Relaxed crystal structures

CeRu2Si2 (I4/mmm), relaxed in PBE:
{"group": "I4/mmm", "cell": {"a": 4.2, "c": 9.724}, "sites": [["Ce", "2a", 0, 0, 0], ["Ru", "4d", 0, 0.5, 0.25], ["Si", "4e", 0, 0, 0.3675]]}

CeOs2Si2 (I4/mmm), relaxed in PBE:
{"group": "I4/mmm", "cell": {"a": 4.191, "c": 9.806}, "sites": [["Ce", "2a", 0, 0, 0], ["Os", "4d", 0, 0.5, 0.25], ["Si", "4e", 0, 0, 0.3711]]}

CeCo2Si2 (I4/mmm), relaxed in PBE:
{"group": "I4/mmm", "cell": {"a": 3.929, "c": 9.832}, "sites": [["Ce", "2a", 0, 0, 0], ["Co", "4d", 0, 0.5, 0.25], ["Si", "4e", 0, 0, 0.3699]]}

CeCr2Si2C (P4/mmm), relaxed in PBE:
{"group": "P4/mmm", "cell": {"a": 3.984, "c": 5.261}, "sites": [["Ce", "1a", 0, 0, 0], ["Cr", "2e", 0, 0.5, 0.5], ["Si", "2h", 0.5, 0.5, 0.229], ["C", "1b", 0, 0, 0.5]]}

NaCeSi2N4 (I-4), relaxed in PBE:
{"group": "I-4", "cell": {"a": 5.268, "c": 7.171}, "sites": [["Si", "2a", 0, 0, 0], ["Si", "2c", 0, 0.5, 0.25], ["Ce", "2b", 0, 0, 0.5], ["Na", "2d", 0, 0.5, 0.75], ["N", "8g", 0.1416, 0.2463, 0.1299]]}

CeLuIr4Si4 (P4/mmm), relaxed in PBE:
{"group": "P4/mmm", "cell": {"a": 4.082, "c": 9.996}, "sites": [["Ce", "1a", 0, 0, 0], ["Lu", "1d", 0.5, 0.5, 0.5], ["Ir", "4i", 0, 0.5, 0.254], ["Si", "2h", 0.5, 0.5, 0.1236], ["Si", "2g", 0, 0, 0.3817]]}

CeV2Si2N (P4/mmm), relaxed in PBE:
{"group": "P4/mmm", "cell": {"a": 4.023, "c": 5.391}, "sites": [["Ce", "1a", 0, 0, 0], ["V", "2e", 0, 0.5, 0.5], ["Si", "2h", 0.5, 0.5, 0.2181], ["N", "1b", 0, 0, 0.5]]}

CeCr2Si2N (P4/mmm), relaxed in PBE:
{"group": "P4/mmm", "cell": {"a": 3.975, "c": 5.266}, "sites": [["Ce", "1a", 0, 0, 0], ["Cr", "2e", 0, 0.5, 0.5], ["Si", "2h", 0.5, 0.5, 0.2227], ["N", "1b", 0, 0, 0.5]]}

CeV4Si2N2 (Cmmm), relaxed in PBE:
{"group": "Cmmm", "cell": {"a": 4.014, "b": 14.368, "c": 4.101}, "sites": [["Ce", "2a", 0, 0, 0], ["Si", "4j", 0, 0.416, 0.5], ["V", "4i", 0, 0.3136, 0], ["V", "4j", 0, 0.1892, 0.5], ["N", "4i", 0, 0.1765, 0]]}

CeOsSi3 (I4mm), relaxed in PBE:
{"group": "I4mm", "cell": {"a": 4.208, "c": 10.017}, "sites": [["Ce", "2a", 0, 0, 0], ["Os", "2a", 0, 0, 0.6602], ["Si", "2a", 0, 0, 0.426], ["Si", "4b", 0, 0.5, 0.2699]]}

CeTa2Si2N (P4/mmm), relaxed in PBE:
{"group": "P4/mmm", "cell": {"a": 4.243, "c": 5.57}, "sites": [["Ce", "1a", 0, 0, 0], ["Ta", "2e", 0, 0.5, 0.5], ["Si", "2h", 0.5, 0.5, 0.2086], ["N", "1b", 0, 0, 0.5]]}

Ce2OsIr3Si4 (P-4m2), relaxed in PBE:
{"group": "P-4m2", "cell": {"a": 4.134, "c": 10.045}, "sites": [["Os", "1a", 0, 0, 0], ["Ir", "1b", 0.5, 0.5, 0], ["Ir", "1c", 0.5, 0.5, 0.5], ["Ir", "1d", 0, 0, 0.5], ["Ce", "2g", 0, 0.5, 0.7544], ["Si", "2g", 0, 0.5, 0.1229], ["Si", "2g", 0, 0.5, 0.3732]]}

Ce2Ir4Si3P (P4mm), relaxed in PBE:
{"group": "P4mm", "cell": {"a": 4.074, "c": 10.11}, "sites": [["Ce", "1a", 0, 0, 0], ["Ce", "1b", 0.5, 0.5, 0.5025], ["Ir", "2c", 0.5, 0, 0.2527], ["Ir", "2c", 0.5, 0, 0.7485], ["Si", "1b", 0.5, 0.5, 0.1229], ["Si", "1b", 0.5, 0.5, 0.8805], ["Si", "1a", 0, 0, 0.3805], ["P", "1a", 0, 0, 0.615]]}
